Relaxed structures: P-3m1 Sc2C(0001) on P63/mmc CuS(0001)

4 cells of Sc2C(0001) on 3 of CuS(0001), with [2-1-10] along [1-100]; the film is strained by −2.1% and −2.1% in the plane and +0.5% along its normal. The learned potential PET-MAD placed the film on the substrate, for up to three pairs of terminations. DFT then relaxed up to 6 Å on each side of the interface, with the rest of the substrate held and the rest of the film rigid, and the same atoms of each slab alone.

The interface (12 C, 18 Cu, 18 S and 24 Sc atoms), relaxed in r2SCAN+rVV10:
72
Lattice="0 6.5038 0 -5.6325 -3.2519 0 0 0 43.2" pbc="T T F"
S -1.883 1.079 6.787
Cu -3.761 2.163 6.773
Cu -0.006 2.163 6.773
S -3.761 4.331 6.787
S -0.006 4.331 6.787
Cu -1.883 5.415 6.773
Cu -5.629 1.081 9.063
Cu -1.874 1.081 9.063
Cu -3.752 4.333 9.063
S -3.753 -0.004 9.804
S -5.631 3.248 9.804
S -1.876 3.248 9.804
S -3.755 0 11.901
S 0 0 11.901
S -1.877 3.252 11.901
Cu -1.877 -1.084 12.596
Cu -3.755 2.168 12.596
Cu 0 2.168 12.596
Cu -3.755 -2.168 14.919
S -1.877 -1.084 14.919
Cu -1.877 1.084 14.919
S -3.755 2.168 14.919
S 0 2.168 14.919
Cu 0 4.336 14.919
Cu -3.677 2.14 17.364
Cu -0.002 2.232 17.365
Cu -1.921 5.364 17.364
S -5.623 3.246 17.751
S -3.743 -0.006 18.074
S -1.866 3.244 18.145
Cu -5.611 3.239 19.912
Cu -3.738 -0.011 20.345
Cu -1.857 3.244 20.441
S -5.573 -1.277 21
S -1.724 -0.961 21.001
S -3.914 2.211 21.004
Sc -5.605 3.236 22.876
Sc -5.603 0.035 23.024
Sc -2.743 1.582 23.019
Sc -2.832 4.836 23.024
C -3.727 -0.015 24.233
C -0.882 1.624 24.264
C -3.732 3.206 24.264
C -0.936 4.883 24.261
Sc -4.664 -1.658 25.474
Sc -1.836 -0.006 25.474
Sc -4.681 1.618 25.473
Sc -1.849 3.237 25.476
Sc -3.712 -0.022 28.504
Sc -0.896 1.604 28.504
Sc -3.712 3.23 28.504
Sc -0.896 4.856 28.504
C -4.65 -1.65 29.756
C -1.834 -0.025 29.756
C -4.65 1.601 29.756
C -1.834 3.227 29.756
Sc -5.59 -0.025 31.001
Sc -2.773 1.601 31.001
Sc -5.59 3.227 31.001
Sc -2.773 4.853 31.001
Sc -3.694 -0.03 34.033
Sc -0.878 1.596 34.033
Sc -3.694 3.222 34.033
Sc -0.878 4.848 34.033
C -4.633 -1.659 35.312
C -1.817 -0.033 35.312
C -4.633 1.593 35.312
C -1.817 3.219 35.312
Sc -5.573 -0.032 36.508
Sc -2.756 1.594 36.508
Sc -5.573 3.22 36.508
Sc -2.756 4.846 36.508

The strained slab of P-3m1 Sc2C(0001) alone (12 C and 24 Sc atoms), relaxed in r2SCAN+rVV10:
36
Lattice="0 6.5038 0 -5.6325 -3.2519 0 0 0 26.88" pbc="T T F"
Sc -5.394 -0.353 6.716
Sc -2.578 1.273 6.716
Sc -5.394 2.899 6.716
Sc -2.578 4.525 6.716
C -3.516 -0.353 7.852
C -0.7 1.273 7.852
C -3.516 2.899 7.852
C -0.7 4.525 7.852
Sc -4.453 -1.981 9.183
Sc -1.637 -0.355 9.183
Sc -4.453 1.271 9.183
Sc -1.637 2.897 9.183
Sc -3.494 -0.399 12.166
Sc -0.678 1.227 12.166
Sc -3.494 2.853 12.166
Sc -0.678 4.479 12.166
C -4.432 -2.028 13.417
C -1.616 -0.402 13.417
C -4.432 1.224 13.417
C -1.616 2.85 13.417
Sc -5.372 -0.402 14.663
Sc -2.556 1.224 14.663
Sc -5.372 2.85 14.663
Sc -2.556 4.476 14.663
Sc -3.476 -0.407 17.695
Sc -0.66 1.219 17.695
Sc -3.476 2.845 17.695
Sc -0.66 4.471 17.695
C -4.416 -2.036 18.974
C -1.599 -0.41 18.974
C -4.416 1.216 18.974
C -1.599 2.842 18.974
Sc -5.355 -0.409 20.169
Sc -2.539 1.217 20.169
Sc -5.355 2.843 20.169
Sc -2.539 4.469 20.169

The interface (12 C, 18 Cu, 18 S and 24 Sc atoms), relaxed in r2SCAN+rVV10:
72
Lattice="0 6.5038 0 -5.6325 -3.2519 0 0 0 43.2" pbc="T T F"
Cu -1.903 -1.096 7.021
Cu -3.78 2.156 7.021
Cu -0.025 2.156 7.021
S -3.779 -0.013 7.22
S -0.024 -0.014 7.22
S -1.901 3.238 7.22
S -3.778 0.001 9.406
S -0.023 0.001 9.406
S -1.9 3.253 9.406
Cu -3.779 -2.167 10.094
Cu -1.902 1.084 10.094
Cu -0.024 4.336 10.094
S -3.755 -2.168 12.401
Cu -1.877 -1.084 12.401
S -1.877 1.084 12.401
Cu -3.755 2.168 12.401
Cu 0 2.168 12.401
S 0 4.336 12.401
Cu -3.755 -2.168 14.724
Cu -1.877 1.084 14.724
Cu 0 4.336 14.724
S -3.755 0 15.42
S 0 0 15.42
S -1.877 3.252 15.42
S -3.746 -0.013 17.54
S -5.616 3.242 17.54
S -1.868 3.247 17.543
Cu -3.742 2.127 18.226
Cu -0.012 2.168 18.228
Cu -1.843 5.432 18.226
Cu -3.715 4.306 19.532
Cu -5.601 1.051 20.337
Cu -1.839 1.062 20.28
S -5.478 -1.196 20.574
S -3.712 2.277 20.588
S -1.975 5.343 20.591
Sc -3.67 4.272 22.649
Sc -3.67 1.002 22.755
Sc -0.865 2.654 22.77
Sc -0.838 5.903 22.758
C -4.615 -0.627 23.919
C -1.793 1.017 23.921
C -4.587 2.647 23.922
C -1.806 4.289 23.918
Sc -5.534 -2.236 25.205
Sc -2.739 -0.618 25.203
Sc -5.545 1.019 25.203
Sc -2.736 2.655 25.203
Sc -4.612 -0.606 28.199
Sc -1.795 1.02 28.199
Sc -4.612 2.646 28.199
Sc -1.795 4.272 28.199
C -5.55 -2.234 29.451
C -2.733 -0.608 29.451
C -5.55 1.018 29.451
C -2.733 2.644 29.451
Sc -3.673 1.018 30.696
Sc -0.857 2.644 30.696
Sc -3.673 4.27 30.696
Sc -0.857 5.896 30.696
Sc -4.593 -0.614 33.728
Sc -1.777 1.013 33.728
Sc -4.593 2.638 33.728
Sc -1.777 4.264 33.728
C -5.533 -2.242 35.007
C -2.717 -0.616 35.007
C -5.533 1.01 35.007
C -2.717 2.636 35.007
Sc -3.656 1.01 36.203
Sc -0.84 2.636 36.203
Sc -3.656 4.262 36.203
Sc -0.84 5.888 36.203
